Relaxed structures from a DFT study of a neutral Sb atom on Ge's site in clean Ge(001)-2×1

They can include metastable forms and reference structures, such as a clean host or a free molecule. Learned potentials proposed many of the starting structures, and made any amorphous part.

A slab (Ge111H16Sb), relaxed in r2SCAN+rVV10 with the first 32 atoms held:
128
Lattice="11.3144 0 0 0 11.3144 0 0 0 32.5" pbc="T T F"
H 3.415 0.586 6
H 9.072 0.586 6
H 5.071 2.242 6
H 10.728 2.242 6
H 0.586 3.415 6
H 6.244 3.415 6
H 2.242 5.071 6
H 7.899 5.071 6
H 3.415 6.244 6
H 9.072 6.244 6
H 5.071 7.899 6
H 10.728 7.899 6
H 0.586 9.072 6
H 6.244 9.072 6
H 2.242 10.728 6
H 7.899 10.728 6
Ge 4.243 1.414 7
Ge 9.9 1.414 7
Ge 1.414 4.243 7
Ge 7.072 4.243 7
Ge 4.243 7.072 7
Ge 9.9 7.072 7
Ge 1.414 9.9 7
Ge 7.072 9.9 7
Ge 0 0 8.414
Ge 5.657 0 8.414
Ge 2.829 2.829 8.414
Ge 8.486 2.829 8.414
Ge 0 5.657 8.414
Ge 5.657 5.657 8.414
Ge 2.829 8.486 8.414
Ge 8.486 8.486 8.414
Ge 1.414 1.414 9.818
Ge 7.072 1.414 9.825
Ge 4.243 4.243 9.825
Ge 9.901 4.242 9.817
Ge 1.414 7.072 9.825
Ge 7.071 7.072 9.817
Ge 4.243 9.9 9.818
Ge 9.9 9.9 9.825
Ge 2.828 0 11.224
Ge 8.486 0 11.239
Ge 0 2.828 11.226
Ge 5.657 2.829 11.239
Ge 2.829 5.657 11.239
Ge 8.486 5.657 11.222
Ge 0 8.486 11.239
Ge 5.657 8.486 11.226
Ge 4.237 1.408 12.644
Ge 9.906 1.419 12.645
Ge 1.409 4.237 12.645
Ge 7.078 4.25 12.642
Ge 4.248 7.078 12.646
Ge 9.893 7.065 12.642
Ge 1.42 9.906 12.644
Ge 7.065 9.895 12.645
Ge 0.011 0.009 14.058
Ge 2.824 2.822 14.058
Ge 8.491 2.836 14.056
Ge 11.302 5.647 14.056
Ge 5.669 5.668 14.056
Ge 2.833 8.493 14.058
Ge 8.48 8.479 14.056
Ge 5.646 11.305 14.058
Ge 7.067 1.416 15.444
Ge 4.249 4.244 15.444
Ge 1.407 7.071 15.444
Ge 9.904 9.898 15.445
Ge 1.418 1.416 15.496
Ge 9.899 4.238 15.495
Ge 7.072 7.076 15.495
Ge 4.239 9.899 15.497
Ge 8.485 0 16.838
Ge 2.828 5.658 16.838
Ge 2.828 0 16.924
Ge 0.002 2.827 16.921
Ge 5.656 2.828 16.855
Ge 8.486 5.657 16.915
Ge 0.001 8.487 16.855
Ge 5.655 8.488 16.921
Ge 4.269 1.439 18.306
Ge 9.88 1.374 18.292
Ge 7.048 4.222 18.298
Ge 1.453 4.266 18.293
Ge 4.204 7.049 18.293
Ge 9.923 7.092 18.298
Ge 1.388 9.876 18.306
Ge 7.091 9.941 18.293
Ge 5.703 0.051 19.728
Ge 8.45 2.779 19.696
Ge 2.855 2.851 19.721
Ge 5.581 5.595 19.705
Ge 0.076 5.719 19.705
Ge 2.803 8.464 19.722
Ge 8.522 8.536 19.696
Ge 11.268 11.264 19.727
Ge 1.412 1.391 21.037
Ge 10.016 4.153 20.956
Ge 6.954 7.162 20.954
Ge 4.244 9.925 21.038
Ge 7.09 1.429 21.25
Ge 9.882 9.886 21.25
Ge 4.22 4.226 21.253
Ge 1.437 7.088 21.254
Ge 2.827 0.001 22.427
Sb 8.485 5.658 22.444
Ge 0.034 2.793 22.456
Ge 5.623 8.521 22.456
Ge 8.486 0 22.703
Ge 5.641 2.81 22.704
Ge 2.829 5.657 22.711
Ge 0.017 8.504 22.704
Ge 4.258 1.249 24.029
Ge 10.054 1.376 24.034
Ge 1.275 4.259 24.04
Ge 4.383 7.054 24.041
Ge 6.918 9.937 24.033
Ge 1.399 10.065 24.029
Ge 6.978 4.302 24.183
Ge 9.994 7.012 24.182
Ge 2.129 2.118 24.783
Ge 9.201 3.508 24.796
Ge 7.772 7.807 24.798
Ge 3.529 9.196 24.781
Ge 0.456 0.448 25.64
Ge 5.202 10.866 25.638
Ge 10.885 5.163 25.672
Ge 6.087 6.151 25.673

A slab (Ge111H16Sb), relaxed in r2SCAN+rVV10 with the first 32 atoms held:
128
Lattice="11.3144 0 0 0 11.3144 0 0 0 32.5" pbc="T T F"
H 3.415 0.586 6
H 9.072 0.586 6
H 5.071 2.242 6
H 10.728 2.242 6
H 0.586 3.415 6
H 6.244 3.415 6
H 2.242 5.071 6
H 7.899 5.071 6
H 3.415 6.244 6
H 9.072 6.244 6
H 5.071 7.899 6
H 10.728 7.899 6
H 0.586 9.072 6
H 6.244 9.072 6
H 2.242 10.728 6
H 7.899 10.728 6
Ge 4.243 1.414 7
Ge 9.9 1.414 7
Ge 1.414 4.243 7
Ge 7.072 4.243 7
Ge 4.243 7.072 7
Ge 9.9 7.072 7
Ge 1.414 9.9 7
Ge 7.072 9.9 7
Ge 0 0 8.414
Ge 5.657 0 8.414
Ge 2.829 2.829 8.414
Ge 8.486 2.829 8.414
Ge 0 5.657 8.414
Ge 5.657 5.657 8.414
Ge 2.829 8.486 8.414
Ge 8.486 8.486 8.414
Ge 1.414 1.414 9.818
Ge 7.072 1.414 9.825
Ge 4.243 4.243 9.823
Ge 9.9 4.243 9.818
Ge 1.414 7.072 9.825
Ge 7.072 7.072 9.818
Ge 4.243 9.9 9.818
Ge 9.9 9.9 9.824
Ge 2.828 0 11.226
Ge 8.486 -0.001 11.238
Ge 0 2.828 11.226
Ge 5.656 2.83 11.236
Ge 2.83 5.656 11.236
Ge 8.486 5.658 11.226
Ge -0.001 8.486 11.238
Ge 5.658 8.486 11.226
Ge 4.237 1.411 12.643
Ge 9.905 1.418 12.645
Ge 1.411 4.238 12.643
Ge 7.075 4.248 12.643
Ge 4.248 7.075 12.643
Ge 9.895 7.068 12.645
Ge 1.418 9.906 12.645
Ge 7.068 9.895 12.645
Ge 0.004 0.004 14.061
Ge 2.817 2.818 14.058
Ge 8.492 2.837 14.054
Ge 5.664 5.664 14.058
Ge 11.313 5.653 14.054
Ge 2.837 8.492 14.054
Ge 8.478 8.478 14.061
Ge 5.653 11.313 14.054
Ge 4.24 4.241 15.446
Ge 1.411 1.411 15.497
Ge 7.077 1.414 15.451
Ge 9.903 4.246 15.482
Ge 1.413 7.077 15.45
Ge 7.07 7.07 15.496
Ge 4.245 9.903 15.482
Ge 9.897 9.898 15.456
Ge 5.657 2.829 16.849
Ge 2.829 5.658 16.849
Ge 8.485 0 16.862
Ge 11.3 2.825 16.912
Ge 8.5 5.661 16.911
Ge -0.001 8.486 16.862
Ge 5.661 8.501 16.911
Ge 2.825 11.3 16.912
Ge 4.284 1.41 18.284
Ge 9.874 1.389 18.312
Ge 7.079 4.2 18.284
Ge 1.41 4.284 18.284
Ge 4.2 7.079 18.284
Ge 9.923 7.099 18.313
Ge 1.389 9.874 18.312
Ge 7.099 9.923 18.313
Ge 2.784 2.784 19.639
Ge 5.73 5.73 19.629
Ge 5.679 0.012 19.733
Ge 8.449 2.782 19.741
Ge 0.012 5.679 19.733
Ge 2.782 8.449 19.741
Ge 8.541 8.541 19.738
Ge 11.284 11.284 19.726
Ge 1.401 1.401 21.077
Ge 9.888 4.231 21.061
Ge 7.109 7.109 21.083
Ge 4.23 9.889 21.061
Ge 7.08 1.37 21.244
Ge 1.37 7.08 21.244
Sb 4.263 4.263 21.268
Ge 9.919 9.919 21.254
Ge 11.311 2.835 22.448
Ge 2.834 11.312 22.447
Ge 8.494 5.651 22.453
Ge 5.65 8.495 22.453
Ge 11.306 8.499 22.72
Ge 8.499 11.307 22.72
Ge 5.754 2.72 22.83
Ge 2.721 5.754 22.831
Ge 9.883 1.569 24.044
Ge 9.749 7.094 24.044
Ge 7.095 9.749 24.045
Ge 1.569 9.883 24.044
Ge 4.074 1.406 24.075
Ge 1.406 4.073 24.075
Ge 7.256 4.233 24.081
Ge 4.234 7.256 24.082
Ge 0.702 0.702 24.79
Ge 10.596 4.959 24.814
Ge 6.361 6.361 24.807
Ge 4.96 10.595 24.813
Ge 8.036 8.035 25.645
Ge 2.372 2.372 25.674
Ge 8.953 3.268 25.673
Ge 3.268 8.953 25.674

A slab (Ge111H16Sb), relaxed in r2SCAN+rVV10 with the first 32 atoms held:
128
Lattice="11.3144 0 0 0 11.3144 0 0 0 32.5" pbc="T T F"
H 3.415 0.586 6
H 9.072 0.586 6
H 5.071 2.242 6
H 10.728 2.242 6
H 0.586 3.415 6
H 6.244 3.415 6
H 2.242 5.071 6
H 7.899 5.071 6
H 3.415 6.244 6
H 9.072 6.244 6
H 5.071 7.899 6
H 10.728 7.899 6
H 0.586 9.072 6
H 6.244 9.072 6
H 2.242 10.728 6
H 7.899 10.728 6
Ge 4.243 1.414 7
Ge 9.9 1.414 7
Ge 1.414 4.243 7
Ge 7.072 4.243 7
Ge 4.243 7.072 7
Ge 9.9 7.072 7
Ge 1.414 9.9 7
Ge 7.072 9.9 7
Ge 0 0 8.414
Ge 5.657 0 8.414
Ge 2.829 2.829 8.414
Ge 8.486 2.829 8.414
Ge 0 5.657 8.414
Ge 5.657 5.657 8.414
Ge 2.829 8.486 8.414
Ge 8.486 8.486 8.414
Ge 1.414 1.414 9.818
Ge 7.072 1.414 9.825
Ge 4.243 4.243 9.823
Ge 9.9 4.243 9.818
Ge 1.414 7.072 9.825
Ge 7.071 7.072 9.818
Ge 4.243 9.9 9.818
Ge 9.9 9.9 9.824
Ge 2.828 0 11.226
Ge 8.486 -0.001 11.238
Ge 0 2.828 11.226
Ge 5.656 2.83 11.236
Ge 2.83 5.656 11.236
Ge 8.486 5.658 11.226
Ge -0.001 8.486 11.238
Ge 5.658 8.486 11.226
Ge 4.238 1.411 12.643
Ge 9.905 1.418 12.645
Ge 1.411 4.238 12.643
Ge 7.075 4.248 12.643
Ge 4.248 7.075 12.643
Ge 9.894 7.068 12.645
Ge 1.418 9.906 12.645
Ge 7.068 9.895 12.645
Ge 0.008 0.008 14.061
Ge 2.822 2.822 14.058
Ge 8.487 2.832 14.054
Ge 11.308 5.649 14.054
Ge 5.668 5.668 14.058
Ge 2.832 8.487 14.054
Ge 8.482 8.482 14.061
Ge 5.649 11.308 14.054
Ge 4.245 4.245 15.446
Ge 1.416 1.416 15.496
Ge 7.072 1.409 15.451
Ge 9.897 4.24 15.482
Ge 1.408 7.072 15.451
Ge 7.075 7.075 15.497
Ge 4.24 9.897 15.482
Ge 9.902 9.903 15.456
Ge 5.656 2.829 16.849
Ge 2.828 5.657 16.849
Ge 8.486 0 16.862
Ge 11.3 2.824 16.911
Ge 8.5 5.661 16.912
Ge 0 8.486 16.862
Ge 5.661 8.5 16.912
Ge 2.824 11.3 16.911
Ge 4.285 1.407 18.284
Ge 9.877 1.387 18.313
Ge 7.076 4.202 18.284
Ge 1.407 4.285 18.284
Ge 4.202 7.076 18.284
Ge 9.926 7.097 18.312
Ge 1.386 9.877 18.313
Ge 7.097 9.926 18.312
Ge 2.756 2.756 19.629
Ge 5.702 5.702 19.64
Ge 5.704 0.037 19.741
Ge 8.473 2.806 19.733
Ge 0.037 5.704 19.741
Ge 2.806 8.473 19.733
Ge 8.516 8.516 19.727
Ge 11.26 11.26 19.738
Ge 1.376 1.378 21.083
Ge 9.912 4.256 21.06
Ge 7.084 7.085 21.078
Ge 4.255 9.913 21.06
Ge 7.116 1.406 21.243
Ge 1.406 7.116 21.243
Sb 4.223 4.222 21.268
Ge 9.881 9.881 21.254
Ge 8.489 5.651 22.448
Ge 5.65 8.49 22.448
Ge 11.305 2.836 22.453
Ge 2.835 11.306 22.452
Ge 11.301 8.494 22.72
Ge 8.494 11.301 22.72
Ge 5.765 2.731 22.831
Ge 2.732 5.765 22.83
Ge 10.051 1.391 24.044
Ge 9.919 6.917 24.045
Ge 6.917 9.917 24.044
Ge 1.393 10.051 24.044
Ge 4.253 1.229 24.082
Ge 1.23 4.252 24.081
Ge 7.08 4.411 24.075
Ge 4.412 7.079 24.075
Ge 2.125 2.124 24.806
Ge 9.205 3.526 24.815
Ge 7.784 7.783 24.789
Ge 3.527 9.204 24.815
Ge 0.451 0.45 25.644
Ge 10.848 5.217 25.675
Ge 6.115 6.114 25.673
Ge 5.218 10.847 25.675

A slab (Ge111H16Sb), relaxed in r2SCAN+rVV10 with the first 32 atoms held:
128
Lattice="11.3144 0 0 0 11.3144 0 0 0 32.5" pbc="T T F"
H 3.415 0.586 6
H 9.072 0.586 6
H 5.071 2.242 6
H 10.728 2.242 6
H 0.586 3.415 6
H 6.244 3.415 6
H 2.242 5.071 6
H 7.899 5.071 6
H 3.415 6.244 6
H 9.072 6.244 6
H 5.071 7.899 6
H 10.728 7.899 6
H 0.586 9.072 6
H 6.244 9.072 6
H 2.242 10.728 6
H 7.899 10.728 6
Ge 4.243 1.414 7
Ge 9.9 1.414 7
Ge 1.414 4.243 7
Ge 7.072 4.243 7
Ge 4.243 7.072 7
Ge 9.9 7.072 7
Ge 1.414 9.9 7
Ge 7.072 9.9 7
Ge 0 0 8.414
Ge 5.657 0 8.414
Ge 2.829 2.829 8.414
Ge 8.486 2.829 8.414
Ge 0 5.657 8.414
Ge 5.657 5.657 8.414
Ge 2.829 8.486 8.414
Ge 8.486 8.486 8.414
Ge 1.414 1.414 9.817
Ge 7.071 1.414 9.825
Ge 4.243 4.243 9.825
Ge 9.9 4.243 9.818
Ge 1.414 7.071 9.825
Ge 7.072 7.072 9.816
Ge 4.243 9.9 9.818
Ge 9.9 9.9 9.825
Ge 2.828 0.001 11.225
Ge 8.486 0 11.239
Ge 0 2.828 11.225
Ge 5.657 2.828 11.239
Ge 2.828 5.657 11.239
Ge 8.485 5.658 11.224
Ge 0 8.486 11.239
Ge 5.658 8.485 11.224
Ge 4.236 1.409 12.645
Ge 9.907 1.42 12.645
Ge 1.409 4.236 12.645
Ge 7.077 4.25 12.643
Ge 4.25 7.077 12.643
Ge 9.893 7.066 12.643
Ge 1.42 9.907 12.645
Ge 7.066 9.893 12.643
Ge 0.006 0.006 14.06
Ge 2.818 2.818 14.06
Ge 8.497 2.842 14.055
Ge 5.661 5.662 14.058
Ge 11.306 5.651 14.055
Ge 2.842 8.497 14.055
Ge 8.476 8.477 14.057
Ge 5.65 11.306 14.055
Ge 7.074 1.418 15.437
Ge 4.24 4.24 15.45
Ge 1.417 7.074 15.437
Ge 9.897 9.897 15.449
Ge 1.412 1.412 15.499
Ge 9.905 4.244 15.497
Ge 7.069 7.069 15.493
Ge 4.244 9.905 15.497
Ge 8.486 0.01 16.844
Ge 5.655 2.819 16.846
Ge 2.818 5.656 16.846
Ge 0.01 8.487 16.844
Ge 2.829 0.001 16.925
Ge 0 2.829 16.925
Ge 8.485 5.659 16.918
Ge 5.659 8.485 16.918
Ge 4.267 1.441 18.307
Ge 9.874 1.39 18.304
Ge 7.062 4.195 18.29
Ge 1.44 4.268 18.307
Ge 4.195 7.062 18.29
Ge 9.947 7.084 18.29
Ge 1.389 9.874 18.304
Ge 7.084 9.947 18.29
Ge 5.68 0.032 19.73
Ge 8.436 2.769 19.734
Ge 2.872 2.873 19.726
Ge 5.552 5.553 19.655
Ge 0.032 5.681 19.73
Ge 2.768 8.437 19.734
Ge 8.625 8.626 19.66
Ge 11.3 11.3 19.717
Ge 1.428 1.429 21.035
Ge 9.924 4.188 21.028
Ge 4.188 9.925 21.029
Sb 7.091 7.092 21.11
Ge 7.054 1.397 21.257
Ge 4.238 4.239 21.269
Ge 1.396 7.054 21.257
Ge 9.947 9.948 21.273
Ge 2.811 0.023 22.435
Ge 0.022 2.812 22.435
Ge 8.618 5.522 22.569
Ge 5.52 8.619 22.57
Ge 8.489 0.014 22.718
Ge 5.658 2.822 22.715
Ge 2.821 5.658 22.715
Ge 0.013 8.489 22.719
Ge 4.081 1.439 24.025
Ge 9.889 1.574 24.038
Ge 1.438 4.081 24.025
Ge 1.574 9.889 24.039
Ge 7.198 4.191 24.095
Ge 9.795 7.107 24.098
Ge 4.19 7.198 24.096
Ge 7.107 9.795 24.099
Ge 0.711 0.712 24.783
Ge 10.64 4.959 24.825
Ge 6.357 6.357 24.772
Ge 4.959 10.64 24.823
Ge 2.385 2.386 25.639
Ge 8.019 8.019 25.636
Ge 8.963 3.272 25.664
Ge 3.272 8.964 25.664

A slab (Ge111H16Sb), relaxed in r2SCAN+rVV10 with the first 32 atoms held:
128
Lattice="11.3144 0 0 0 11.3144 0 0 0 32.5" pbc="T T F"
H 3.415 0.586 6
H 9.072 0.586 6
H 5.071 2.242 6
H 10.728 2.242 6
H 0.586 3.415 6
H 6.244 3.415 6
H 2.242 5.071 6
H 7.899 5.071 6
H 3.415 6.244 6
H 9.072 6.244 6
H 5.071 7.899 6
H 10.728 7.899 6
H 0.586 9.072 6
H 6.244 9.072 6
H 2.242 10.728 6
H 7.899 10.728 6
Ge 4.243 1.414 7
Ge 9.9 1.414 7
Ge 1.414 4.243 7
Ge 7.072 4.243 7
Ge 4.243 7.072 7
Ge 9.9 7.072 7
Ge 1.414 9.9 7
Ge 7.072 9.9 7
Ge 0 0 8.414
Ge 5.657 0 8.414
Ge 2.829 2.829 8.414
Ge 8.486 2.829 8.414
Ge 0 5.657 8.414
Ge 5.657 5.657 8.414
Ge 2.829 8.486 8.414
Ge 8.486 8.486 8.414
Ge 1.414 1.414 9.817
Ge 7.072 1.414 9.825
Ge 4.243 4.243 9.825
Ge 9.9 4.243 9.818
Ge 1.414 7.072 9.825
Ge 7.071 7.071 9.816
Ge 4.243 9.9 9.818
Ge 9.9 9.9 9.825
Ge 2.828 0.001 11.225
Ge 8.486 0 11.239
Ge 0 2.828 11.225
Ge 5.657 2.828 11.239
Ge 2.828 5.657 11.239
Ge 8.485 5.658 11.224
Ge 0 8.486 11.239
Ge 5.658 8.485 11.224
Ge 4.236 1.409 12.645
Ge 9.907 1.42 12.645
Ge 1.408 4.236 12.645
Ge 7.077 4.25 12.643
Ge 4.249 7.077 12.643
Ge 9.893 7.066 12.643
Ge 1.419 9.907 12.645
Ge 7.066 9.893 12.643
Ge 0.01 0.011 14.06
Ge 2.822 2.822 14.06
Ge 8.492 2.837 14.055
Ge 11.301 5.646 14.055
Ge 5.666 5.666 14.057
Ge 2.836 8.492 14.054
Ge 8.481 8.481 14.058
Ge 5.645 11.301 14.055
Ge 7.069 1.411 15.437
Ge 4.245 4.246 15.449
Ge 1.41 7.069 15.437
Ge 9.902 9.903 15.45
Ge 1.416 1.417 15.499
Ge 9.899 4.238 15.497
Ge 7.073 7.074 15.493
Ge 4.238 9.899 15.497
Ge 8.487 0.01 16.846
Ge 5.656 2.819 16.844
Ge 2.818 5.656 16.844
Ge 0.009 8.488 16.846
Ge 2.828 0 16.925
Ge -0.001 2.828 16.924
Ge 8.483 5.658 16.917
Ge 5.657 8.484 16.917
Ge 4.269 1.439 18.304
Ge 9.875 1.388 18.307
Ge 7.059 4.196 18.29
Ge 1.438 4.269 18.304
Ge 4.195 7.059 18.29
Ge 9.947 7.081 18.29
Ge 1.388 9.876 18.307
Ge 7.081 9.948 18.29
Ge 5.707 0.06 19.734
Ge 2.843 2.843 19.717
Ge 8.462 2.797 19.73
Ge 5.517 5.518 19.66
Ge 0.06 5.707 19.734
Ge 2.796 8.463 19.73
Ge 8.59 8.591 19.655
Ge 11.271 11.271 19.726
Ge 1.4 1.401 21.036
Ge 9.955 4.218 21.028
Ge 4.218 9.956 21.028
Sb 7.051 7.052 21.11
Ge 7.089 1.432 21.257
Ge 4.195 4.195 21.273
Ge 1.432 7.089 21.257
Ge 9.905 9.905 21.268
Ge 2.806 0.018 22.435
Ge 0.017 2.807 22.435
Ge 8.622 5.525 22.569
Ge 5.524 8.622 22.569
Ge 8.485 0.007 22.715
Ge 5.654 2.815 22.718
Ge 2.815 5.654 22.718
Ge 0.007 8.485 22.715
Ge 4.255 1.254 24.038
Ge 10.063 1.391 24.025
Ge 1.254 4.254 24.039
Ge 1.391 10.062 24.025
Ge 7.037 4.348 24.098
Ge 9.953 6.945 24.095
Ge 4.348 7.036 24.098
Ge 6.946 9.953 24.095
Ge 2.118 2.117 24.782
Ge 9.184 3.503 24.825
Ge 7.786 7.785 24.769
Ge 3.503 9.184 24.824
Ge 0.444 0.443 25.639
Ge 6.125 6.124 25.635
Ge 10.871 5.18 25.665
Ge 5.18 10.871 25.664

A slab (Ge111H16Sb), relaxed in r2SCAN+rVV10 with the first 32 atoms held:
128
Lattice="11.3144 0 0 0 11.3144 0 0 0 32.5" pbc="T T F"
H 3.415 0.586 6
H 9.072 0.586 6
H 5.071 2.242 6
H 10.728 2.242 6
H 0.586 3.415 6
H 6.244 3.415 6
H 2.242 5.071 6
H 7.899 5.071 6
H 3.415 6.244 6
H 9.072 6.244 6
H 5.071 7.899 6
H 10.728 7.899 6
H 0.586 9.072 6
H 6.244 9.072 6
H 2.242 10.728 6
H 7.899 10.728 6
Ge 4.243 1.414 7
Ge 9.9 1.414 7
Ge 1.414 4.243 7
Ge 7.072 4.243 7
Ge 4.243 7.072 7
Ge 9.9 7.072 7
Ge 1.414 9.9 7
Ge 7.072 9.9 7
Ge 0 0 8.414
Ge 5.657 0 8.414
Ge 2.829 2.829 8.414
Ge 8.486 2.829 8.414
Ge 0 5.657 8.414
Ge 5.657 5.657 8.414
Ge 2.829 8.486 8.414
Ge 8.486 8.486 8.414
Ge 1.415 1.413 9.818
Ge 7.071 1.415 9.824
Ge 4.244 4.243 9.824
Ge 9.899 4.243 9.817
Ge 1.414 7.072 9.825
Ge 7.072 7.07 9.817
Ge 4.242 9.9 9.819
Ge 9.901 9.9 9.825
Ge 8.487 0.003 11.236
Ge 5.656 2.827 11.239
Ge 11.312 2.827 11.223
Ge 2.832 5.658 11.236
Ge 8.488 5.659 11.227
Ge 0.002 8.487 11.241
Ge 5.656 8.483 11.223
Ge 2.827 11.313 11.228
Ge 4.237 1.408 12.647
Ge 9.908 1.417 12.648
Ge 1.409 4.237 12.635
Ge 7.077 4.248 12.643
Ge 4.246 7.079 12.648
Ge 9.897 7.067 12.647
Ge 7.067 9.895 12.634
Ge 1.42 9.905 12.652
Ge 0.005 0.005 14.068
Ge 2.805 2.814 14.053
Ge 8.495 2.84 14.056
Ge 0.01 5.657 14.053
Ge 5.663 5.661 14.057
Ge 2.839 8.496 14.067
Ge 8.481 8.49 14.053
Ge 5.648 11.295 14.052
Ge 7.091 1.388 15.434
Ge 4.212 4.256 15.436
Ge 1.411 1.409 15.508
Ge 9.933 4.23 15.481
Ge 1.419 7.076 15.462
Ge 7.052 7.099 15.48
Ge 4.244 9.903 15.507
Ge 9.9 9.898 15.463
Ge 5.562 2.731 16.78
Ge 8.582 5.753 16.843
Ge 0.009 2.828 16.941
Ge 2.82 5.657 16.877
Ge 0.011 8.495 16.87
Ge 5.657 8.495 16.941
Ge 2.819 11.304 16.936
Ge 8.485 11.306 16.877
Ge 4.24 1.411 18.348
Ge 9.903 1.364 18.316
Sb 7.05 4.217 18.338
Ge 1.439 4.266 18.33
Ge 4.191 7.077 18.316
Ge 9.952 7.123 18.348
Ge 1.392 9.875 18.331
Ge 7.096 9.924 18.331
Ge 5.678 0.01 19.753
Ge 2.868 2.877 19.755
Ge 0.029 5.676 19.751
Ge 2.771 8.449 19.765
Ge 8.534 8.544 19.756
Ge 11.305 11.284 19.755
Ge 8.541 2.681 19.865
Ge 5.541 5.742 19.856
Ge 1.429 1.427 21.075
Ge 9.917 4.247 21.115
Ge 7.103 7.121 21.112
Ge 4.225 9.889 21.084
Ge 7.033 1.359 21.311
Ge 4.23 4.245 21.305
Ge 1.394 7.052 21.277
Ge 9.922 9.92 21.276
Ge 2.825 0.005 22.463
Ge 0.019 2.821 22.48
Ge 8.48 5.656 22.478
Ge 5.65 8.504 22.486
Ge 5.653 2.826 22.745
Ge 11.312 8.483 22.732
Ge 2.811 5.659 22.751
Ge 8.493 11.297 22.753
Ge 4.085 1.431 24.06
Ge 9.883 1.562 24.061
Ge 1.437 4.087 24.08
Ge 7.218 4.219 24.064
Ge 9.75 7.092 24.063
Ge 4.218 7.221 24.062
Ge 7.097 9.747 24.086
Ge 1.565 9.878 24.05
Ge 0.703 0.696 24.805
Ge 10.61 4.952 24.799
Ge 6.351 6.354 24.803
Ge 4.957 10.613 24.803
Ge 2.378 2.365 25.673
Ge 8.94 3.279 25.655
Ge 8.03 8.016 25.669
Ge 3.278 8.943 25.654

A slab (Ge111H16Sb), relaxed in r2SCAN+rVV10 with the first 32 atoms held:
128
Lattice="11.3144 0 0 0 11.3144 0 0 0 32.5" pbc="T T F"
H 3.415 0.586 6
H 9.072 0.586 6
H 5.071 2.242 6
H 10.728 2.242 6
H 0.586 3.415 6
H 6.244 3.415 6
H 2.242 5.071 6
H 7.899 5.071 6
H 3.415 6.244 6
H 9.072 6.244 6
H 5.071 7.899 6
H 10.728 7.899 6
H 0.586 9.072 6
H 6.244 9.072 6
H 2.242 10.728 6
H 7.899 10.728 6
Ge 4.243 1.414 7
Ge 9.9 1.414 7
Ge 1.414 4.243 7
Ge 7.072 4.243 7
Ge 4.243 7.072 7
Ge 9.9 7.072 7
Ge 1.414 9.9 7
Ge 7.072 9.9 7
Ge 0 0 8.414
Ge 5.657 0 8.414
Ge 2.829 2.829 8.414
Ge 8.486 2.829 8.414
Ge 0 5.657 8.414
Ge 5.657 5.657 8.414
Ge 2.829 8.486 8.414
Ge 8.486 8.486 8.414
Ge 1.415 1.413 9.818
Ge 7.072 1.415 9.824
Ge 4.244 4.242 9.824
Ge 9.899 4.243 9.817
Ge 1.414 7.072 9.825
Ge 7.072 7.07 9.817
Ge 4.242 9.9 9.818
Ge 9.901 9.9 9.825
Ge 8.487 0.003 11.236
Ge 5.656 2.827 11.239
Ge 11.312 2.827 11.223
Ge 2.832 5.658 11.236
Ge 8.488 5.659 11.227
Ge 0.002 8.487 11.241
Ge 5.656 8.483 11.223
Ge 2.827 11.313 11.229
Ge 4.237 1.408 12.648
Ge 9.908 1.417 12.648
Ge 1.409 4.237 12.635
Ge 7.077 4.248 12.643
Ge 4.246 7.079 12.648
Ge 9.896 7.067 12.648
Ge 7.067 9.895 12.634
Ge 1.42 9.905 12.653
Ge 0.011 0.011 14.068
Ge 2.81 2.819 14.053
Ge 8.49 2.834 14.056
Ge 0.004 5.652 14.053
Ge 5.669 5.666 14.057
Ge 2.834 8.49 14.068
Ge 8.487 8.496 14.053
Ge 5.643 11.29 14.053
Ge 7.085 1.382 15.435
Ge 4.217 4.262 15.435
Ge 1.418 1.415 15.508
Ge 9.927 4.223 15.481
Ge 1.413 7.07 15.463
Ge 7.059 7.104 15.481
Ge 4.238 9.896 15.507
Ge 9.906 9.905 15.463
Ge 5.561 2.732 16.78
Ge 8.583 5.752 16.843
Ge 0.01 2.827 16.942
Ge 2.82 5.657 16.877
Ge 0.01 8.496 16.87
Ge 5.657 8.494 16.942
Ge 2.82 11.304 16.936
Ge 8.486 11.306 16.877
Ge 4.241 1.41 18.348
Ge 9.906 1.361 18.317
Sb 7.048 4.219 18.338
Ge 1.438 4.267 18.331
Ge 4.193 7.074 18.316
Ge 9.953 7.122 18.348
Ge 1.39 9.876 18.331
Ge 7.095 9.924 18.331
Ge 8.505 8.514 19.75
Ge 5.706 0.038 19.757
Ge 2.84 2.848 19.751
Ge 0.059 5.704 19.758
Ge 2.799 8.477 19.757
Ge 11.278 11.255 19.764
Ge 8.571 2.71 19.858
Ge 5.51 5.71 19.863
Ge 1.401 1.398 21.081
Ge 9.946 4.276 21.114
Ge 7.073 7.09 21.112
Ge 4.254 9.917 21.08
Ge 7.074 1.401 21.307
Ge 4.188 4.204 21.31
Ge 1.434 7.094 21.277
Ge 9.881 9.878 21.277
Ge 2.828 0 22.464
Ge 0.018 2.823 22.484
Ge 8.48 5.655 22.477
Ge 5.65 8.506 22.482
Ge 5.656 2.826 22.746
Ge 11.312 8.483 22.733
Ge 2.812 5.664 22.752
Ge 8.49 11.296 22.752
Ge 4.261 1.257 24.061
Ge 10.053 1.387 24.062
Ge 1.263 4.264 24.083
Ge 7.049 4.39 24.065
Ge 9.921 6.92 24.063
Ge 4.393 7.051 24.062
Ge 6.919 9.92 24.081
Ge 1.392 10.05 24.052
Ge 2.129 2.125 24.807
Ge 9.186 3.522 24.798
Ge 7.783 7.78 24.805
Ge 3.526 9.186 24.8
Ge 0.457 0.447 25.66
Ge 10.847 5.199 25.665
Ge 6.108 6.108 25.66
Ge 5.193 10.86 25.669
